Relaxed crystal structures

Ba3NiO4 (R-3), relaxed in r2SCAN+U+rVV10:
{"group": "R-3", "cell": {"a": 7.83, "c": 16.491}, "sites": [["Ba", "18f", 0.0028, 0.4162, 0.2515], ["Ni", "6c", 0, 0, 0.2414], ["O", "3a", 0, 0, 0], ["O", "3b", 0, 0, 0.5], ["O", "18f", 0.0012, 0.766, 0.251]]}

BaNi2(AsO4)2 (R-3), relaxed in r2SCAN+U+rVV10:
{"group": "R-3", "cell": {"a": 4.951, "c": 23.179}, "sites": [["Ba", "3a", 0, 0, 0], ["Ni", "6c", 0, 0, 0.1691], ["As", "6c", 0, 0, 0.4253], ["O", "6c", 0, 0, 0.3537], ["O", "18f", 0.0097, 0.3331, 0.1148]]}

K2Ni7O14 (R-3), relaxed in r2SCAN+U+rVV10:
{"group": "R-3", "cell": {"a": 7.377, "c": 18.895}, "sites": [["K", "6c", 0, 0, 0.1652], ["Ni", "3a", 0, 0, 0], ["Ni", "18f", 0.1438, 0.4302, 0.0008], ["O", "6c", 0, 0, 0.3846], ["O", "18f", 0.2052, 0.2558, 0.0524], ["O", "18f", 0.6221, 0.5247, 0.0507]]}

BaNi7Co2O18 (C2/m), relaxed in r2SCAN+U+rVV10:
{"group": "C2/m", "cell": {"a": 14.393, "b": 8.301, "c": 6.423, "beta": 102.83}, "sites": [["Ba", "2c", 0, 0, 0.5], ["Co", "4g", 0, 0.1683, 0], ["Ni", "2b", 0, 0.5, 0], ["Ni", "4i", 0.1677, 0, 0.0038], ["Ni", "8j", 0.1667, 0.3337, -0.0003], ["O", "4i", 0.0729, 0, 0.1562], ["O", "8j", 0.0719, 0.3353, 0.1529], ["O", "4i", 0.4041, 0, 0.1526], ["O", "8j", 0.4023, 0.3339, 0.1543], ["O", "4i", 0.7371, 0, 0.1506], ["O", "8j", 0.7373, 0.3327, 0.1537]]}

BaNi3Co2O10 (C2/m), relaxed in r2SCAN+U+rVV10:
{"group": "C2/m", "cell": {"a": 4.824, "b": 13.854, "c": 6.404, "beta": 103.8}, "sites": [["Ba", "2c", 0, 0, 0.5], ["Co", "4g", 0, 0.1012, 0], ["Ni", "4g", 0, 0.2992, 0], ["Ni", "2b", 0, 0.5, 0], ["O", "4i", 0.2235, 0, 0.1581], ["O", "8j", 0.2168, 0.2018, 0.1542], ["O", "8j", 0.2127, 0.4002, 0.1568]]}

BaNi3Co2O10 (C2/m), relaxed in HSE06:
{"group": "C2/m", "cell": {"a": 4.818, "b": 13.838, "c": 6.441, "beta": 103.63}, "sites": [["Ba", "2c", 0, 0, 0.5], ["Co", "4g", 0, 0.101, 0], ["Ni", "4g", 0, 0.2993, 0], ["Ni", "2b", 0, 0.5, 0], ["O", "4i", 0.222, 0, 0.1553], ["O", "8j", 0.2159, 0.2023, 0.1502], ["O", "8j", 0.2111, 0.4007, 0.154]]}

BaNi2Co2O8 (P2/m), relaxed in r2SCAN+U+rVV10:
{"group": "P2/m", "cell": {"a": 4.838, "b": 8.359, "c": 12.501, "beta": 97.02}, "sites": [["Ba", "1a", 0, 0, 0], ["Ba", "1e", 0.5, 0.5, 0], ["Ba", "1f", 0, 0.5, 0.5], ["Co", "4o", 0.2446, 0.1657, 0.2491], ["Co", "2n", 0.2424, 0.5, 0.2468], ["Ni", "2m", 0.7445, 0, 0.249], ["Ni", "4o", 0.7428, 0.3319, 0.2471], ["O", "2m", 0.0967, 0, 0.3249], ["O", "4o", 0.0959, 0.3342, 0.3257], ["O", "2n", 0.6044, 0.5, 0.3254], ["O", "4o", 0.6062, 0.1677, 0.3249], ["O", "2m", 0.3889, 0, 0.1683], ["O", "4o", 0.3888, 0.3319, 0.1677], ["O", "2n", 0.8853, 0.5, 0.1677], ["O", "4o", 0.8804, 0.1677, 0.1688]]}

BaNi3Co2O10 (Cmcm), no spin, relaxed in r2SCAN+U+rVV10:
{"group": "Cmcm", "cell": {"a": 13.854, "b": 4.824, "c": 12.425}, "sites": [["Ba", "4c", 0, 0.8414, 0.25], ["Co", "8e", 0.1012, 0, 0], ["Ni", "8e", 0.2992, 0, 0], ["Ni", "4b", 0, 0.5, 0], ["O", "8f", 0, 0.1734, 0.0791], ["O", "16h", 0.2018, 0.168, 0.0772], ["O", "16h", 0.4002, 0.1631, 0.0785]]}

BaNi3Co2O10 (Cmcm), relaxed in r2SCAN+U+rVV10:
{"group": "Cmcm", "cell": {"a": 13.854, "b": 4.824, "c": 12.424}, "sites": [["Ba", "4c", 0, 0.8414, 0.25], ["Co", "8e", 0.1012, 0, 0], ["Ni", "8e", 0.2992, 0, 0], ["Ni", "4b", 0, 0.5, 0], ["O", "8f", 0, 0.1734, 0.0791], ["O", "16h", 0.2018, 0.168, 0.0772], ["O", "16h", 0.4002, 0.1631, 0.0785]]}

BaLa2NiO5 (P4/nmm), relaxed in r2SCAN+U:
{"group": "P4/nmm", "origin": 2, "cell": {"a": 3.876, "c": 18.259}, "sites": [["Ni", "2c", 0.25, 0.25, 0.1717], ["La", "2c", 0.25, 0.25, 0.9219], ["La", "2c", 0.25, 0.25, 0.7343], ["Ba", "2c", 0.25, 0.25, 0.4207], ["O", "4f", 0.75, 0.25, 0.172], ["O", "2c", 0.25, 0.25, 0.0495], ["O", "2c", 0.25, 0.25, 0.2895], ["O", "2c", 0.25, 0.25, 0.5973]]}

BaLa2NiO5 (P-421m), relaxed in r2SCAN+U+rVV10:
{"group": "P-42_1m", "cell": {"a": 5.496, "c": 18.054}, "sites": [["Ba", "4e", 0.2488, 0.7488, 0.0768], ["La", "4e", 0.2415, 0.7415, 0.5783], ["La", "4e", 0.2598, 0.7598, 0.7673], ["Ni", "4e", 0.2502, 0.7502, 0.3276], ["O", "2c", 0, 0.5, 0.3397], ["O", "2c", 0, 0.5, 0.6857], ["O", "4d", 0, 0, 0.3272], ["O", "4e", 0.2161, 0.7161, 0.2094], ["O", "4e", 0.2398, 0.7398, 0.9062], ["O", "4e", 0.2848, 0.7848, 0.4501]]}

BaLa2NiO5 (P-421m), relaxed in r2SCAN+U:
{"group": "P-42_1m", "cell": {"a": 5.529, "c": 18.114}, "sites": [["Ba", "4e", 0.2492, 0.7492, 0.0778], ["La", "4e", 0.2401, 0.7401, 0.5781], ["La", "4e", 0.2616, 0.7616, 0.7667], ["Ni", "4e", 0.2502, 0.7502, 0.3279], ["O", "2c", 0, 0.5, 0.3415], ["O", "2c", 0, 0.5, 0.6869], ["O", "4d", 0, 0, 0.3276], ["O", "4e", 0.2113, 0.7113, 0.21], ["O", "4e", 0.2386, 0.7386, 0.9055], ["O", "4e", 0.2893, 0.7893, 0.4505]]}
